Relaxed crystal structures

RbIBr2 (Pnma), relaxed in r2SCAN+rVV10:
{"group": "Pnma", "cell": {"a": 10.276, "b": 6.303, "c": 8.915}, "sites": [["Rb", "4c", 0.8361, 0.25, 0.4735], ["I", "4c", 0.375, 0.25, 0.5436], ["Br", "4c", 0.1606, 0.25, 0.3502], ["Br", "4c", 0.5738, 0.25, 0.7364]]}

Rb2ZnBr4 (P21/m), relaxed in r2SCAN+rVV10:
{"group": "P2_1/m", "cell": {"a": 7.022, "b": 7.415, "c": 9.72, "beta": 110.2}, "sites": [["Rb", "2e", 0.1931, 0.25, 0.5341], ["Rb", "2e", 0.3123, 0.25, 0.0915], ["Zn", "2e", 0.8086, 0.25, 0.7212], ["Br", "2e", 0.6411, 0.25, 0.4563], ["Br", "2e", 0.5802, 0.25, 0.8549], ["Br", "4f", 1.0289, 0.993, 0.7837]]}

RbTlBr2 (R-3m), relaxed in r2SCAN+rVV10:
{"group": "R-3m", "cell": {"a": 4.758, "c": 23.291}, "sites": [["Rb", "3a", 0, 0, 0], ["Tl", "3b", 0, 0, 0.5], ["Br", "6c", 0, 0, 0.2477]]}

RbAuBr2 (Pnma), relaxed in r2SCAN+rVV10:
{"group": "Pnma", "cell": {"a": 9.445, "b": 6.207, "c": 8.998}, "sites": [["Rb", "4c", 0.8331, 0.25, 0.4664], ["Au", "4c", 0.3863, 0.25, 0.5452], ["Br", "4c", 0.1899, 0.25, 0.3716], ["Br", "4c", 0.5675, 0.25, 0.7325]]}

RbBr3 (Pnma), relaxed in r2SCAN+rVV10:
{"group": "Pnma", "cell": {"a": 9.791, "b": 6.152, "c": 9.036}, "sites": [["Rb", "4c", 0.8243, 0.25, 0.4656], ["Br", "4c", 0.3745, 0.25, 0.5523], ["Br", "4c", 0.1658, 0.25, 0.3641], ["Br", "4c", 0.5662, 0.25, 0.7344]]}

Rb2HgBr4 (P21/m), relaxed in r2SCAN+rVV10:
{"group": "P2_1/m", "cell": {"a": 7.548, "b": 7.524, "c": 9.485, "beta": 108.86}, "sites": [["Rb", "2e", 0.2184, 0.25, 0.5533], ["Rb", "2e", 0.2584, 0.25, 0.0677], ["Hg", "2e", 0.773, 0.25, 0.7008], ["Br", "2e", 0.5909, 0.25, 0.4136], ["Br", "2e", 0.5803, 0.25, 0.8844], ["Br", "4f", 0.0193, 0.9866, 0.7641]]}

RbAgBr2 (Cmcm), relaxed in r2SCAN+rVV10:
{"group": "Cmcm", "cell": {"a": 4.249, "b": 20.017, "c": 5.754}, "sites": [["Rb", "4c", 0, 0.0779, 0.25], ["Ag", "4c", 0, 0.3009, 0.25], ["Br", "4c", 0, 0.4337, 0.25], ["Br", "4c", 0, 0.7123, 0.25]]}

Rb3HgBr5 (I4/mcm), relaxed in r2SCAN+rVV10:
{"group": "I4/mcm", "cell": {"a": 8.964, "c": 15.728}, "sites": [["Rb", "4a", 0, 0, 0.25], ["Rb", "8h", 0.6495, 0.1495, 0], ["Hg", "4b", 0, 0.5, 0.25], ["Br", "4c", 0, 0, 0], ["Br", "16l", 0.1613, 0.6613, 0.146]]}

Rb2HgBr4 (Pbam), relaxed in r2SCAN+rVV10:
{"group": "Pbam", "cell": {"a": 8.454, "b": 12.621, "c": 4.661}, "sites": [["Hg", "2a", 0, 0, 0], ["Rb", "4h", 0.0875, 0.3251, 0.5], ["Br", "4h", 0.2186, 0.0627, 0.5], ["Br", "4g", 0.3787, 0.3119, 0]]}

Rb2HgBr4 (P21), relaxed in r2SCAN+rVV10:
{"group": "P2_1", "cell": {"a": 7.572, "b": 7.628, "c": 9.39, "beta": 108.85}, "sites": [["Rb", "2a", 0.2164, 0.25, 0.5545], ["Rb", "2a", 0.2573, 0.246, 0.0668], ["Hg", "2a", 0.7717, 0.2737, 0.6995], ["Br", "2a", 0.5824, 0.3191, 0.4134], ["Br", "2a", 0.5793, 0.2982, 0.8848], ["Br", "2a", -0.0044, 1.0005, 0.7573], ["Br", "2a", 0.0338, 0.5244, 0.7687]]}

Rb2I3Br3 (P21/m), relaxed in r2SCAN+rVV10:
{"group": "P2_1/m", "cell": {"a": 10.456, "b": 6.295, "c": 9.165, "beta": 90.46}, "sites": [["Rb", "2e", 0.8262, 0.25, 0.4692], ["Rb", "2e", 0.3438, 0.25, 0.0381], ["I", "2e", 0.3772, 0.25, 0.5433], ["Br", "2e", 0.1666, 0.25, 0.3521], ["Br", "2e", 0.5712, 0.25, 0.7349], ["I", "2e", 0.8704, 0.25, 0.9525], ["Br", "2e", 0.6563, 0.25, 0.1475], ["I", "2e", 0.0791, 0.25, 0.7593]]}
